Relaxed structures: InAs0.3125Sb0.6875/InAs0.4375Sb0.5625 on InAs0.3125Sb0.6875(001)

Each layer is strained to the substrate's lattice, and an alloy is one quasirandom cell.

Bulk InAs0.4375Sb0.5625, strained in its (001) plane (7 As, 16 In and 9 Sb atoms), relaxed in r2SCAN+rVV10:
32
Lattice="9.0354 0 0 0 9.0354 0 0 0 12.5281" pbc="T T T"
In 0.024 4.514 0.597
In 0.094 0.011 0.676
In 4.506 4.4 0.698
In 4.412 0.108 0.775
As 2.22 0.045 2.28
Sb 6.802 0.037 2.296
Sb 2.23 4.489 2.301
Sb 6.815 4.479 2.299
In 2.252 6.884 3.773
In 2.16 2.168 3.888
In 6.775 6.779 3.915
In 6.894 2.253 4.027
As 0.064 2.24 5.513
Sb 4.475 2.243 5.506
Sb 0.051 6.789 5.507
Sb 4.459 6.793 5.507
In 0.101 0.1 7.077
In 0.113 4.411 7.054
In 4.407 0.003 7.186
In 4.395 4.514 7.158
As 2.218 0.029 8.683
Sb 6.806 0.03 8.654
As 2.218 4.487 8.679
Sb 6.805 4.486 8.656
In 2.164 6.775 10.092
In 2.244 2.258 10.182
In 6.895 6.788 10.258
In 6.776 2.243 10.351
As 0.041 2.244 11.713
As 4.465 2.235 11.706
As 0.061 6.796 11.723
Sb 4.482 6.789 11.721

A superlattice of the two layers (18 As, 48 In and 30 Sb atoms), relaxed in r2SCAN:
96
Lattice="9.0354 0 0 0 9.0354 0 0 0 37.9487" pbc="T T T"
In 0.032 4.457 0.717
In 4.492 4.509 0.837
In 0.076 0.04 0.889
In 4.426 0.009 1.009
Sb 6.819 4.526 2.41
Sb 2.219 4.518 2.458
As 2.212 9.024 2.491
Sb 6.808 9.032 2.526
In 2.165 2.17 4.005
In 6.89 2.301 4.107
In 2.227 6.852 4.055
In 6.802 6.74 4.152
As 4.484 6.76 5.54
As 0.043 2.27 5.606
Sb 4.494 2.268 5.579
As 0.03 6.767 5.593
In 0.009 9.03 7.021
In 0.094 4.528 7.089
In 4.415 4.617 7.139
In 4.516 8.927 7.07
As 2.245 4.537 8.672
Sb 6.783 4.536 8.695
Sb 2.251 9.022 8.699
Sb 6.79 9.017 8.69
In 2.261 2.37 10.228
In 2.25 6.671 10.249
In 6.773 2.248 10.343
In 6.784 6.787 10.372
Sb 0.038 2.264 11.965
Sb 4.477 2.265 11.963
Sb 0.041 6.77 11.956
Sb 4.477 6.77 11.97
In 4.529 4.514 13.634
In 9.023 4.536 13.612
In 0.128 9.015 13.629
In 4.387 0.003 13.65
As 2.245 9.009 15.238
Sb 6.788 9.013 15.163
Sb 2.246 4.537 15.256
Sb 6.789 4.543 15.3
In 2.168 2.159 16.753
In 6.891 2.207 16.844
In 6.76 6.838 16.941
In 2.27 6.868 16.851
As 0.039 2.211 18.345
Sb 4.501 2.217 18.332
As 0.025 6.828 18.327
As 4.489 6.836 18.387
In 0.018 4.532 19.717
In 4.51 4.598 19.834
In 0.069 9.023 19.861
In 4.434 8.977 19.978
As 2.216 0.007 21.444
Sb 2.224 4.523 21.432
Sb 6.82 4.516 21.443
Sb 6.808 9.033 21.505
In 2.185 2.173 23.006
In 2.223 6.877 22.967
In 6.803 6.76 23.131
In 6.878 2.269 23.159
As 0.07 2.246 24.632
Sb 4.475 2.248 24.661
Sb 0.058 6.783 24.727
Sb 4.454 6.786 24.674
In 0.101 0.125 26.239
In 0.115 4.388 26.224
In 4.405 0.006 26.343
In 4.39 4.51 26.324
As 2.219 0.036 27.847
Sb 6.804 0.037 27.82
As 2.218 4.481 27.844
Sb 6.802 4.48 27.819
In 2.165 6.772 29.252
In 2.245 2.262 29.35
In 6.897 6.787 29.42
In 6.777 2.247 29.521
As 4.463 2.244 30.868
As 0.045 2.252 30.882
As 0.064 6.788 30.887
Sb 4.481 6.782 30.891
In 0.024 4.514 32.311
In 0.105 0.01 32.357
In 4.501 4.392 32.407
In 4.397 0.116 32.452
Sb 6.799 0.045 33.939
As 2.22 0.056 33.977
Sb 2.23 4.481 34.027
Sb 6.81 4.467 34.012
In 2.273 6.897 35.469
In 2.143 2.157 35.625
In 6.754 6.809 35.566
In 6.91 2.214 35.716
Sb 0.029 6.824 37.142
Sb 4.496 2.201 37.203
Sb 4.48 6.832 37.21
As 0.039 2.197 37.258
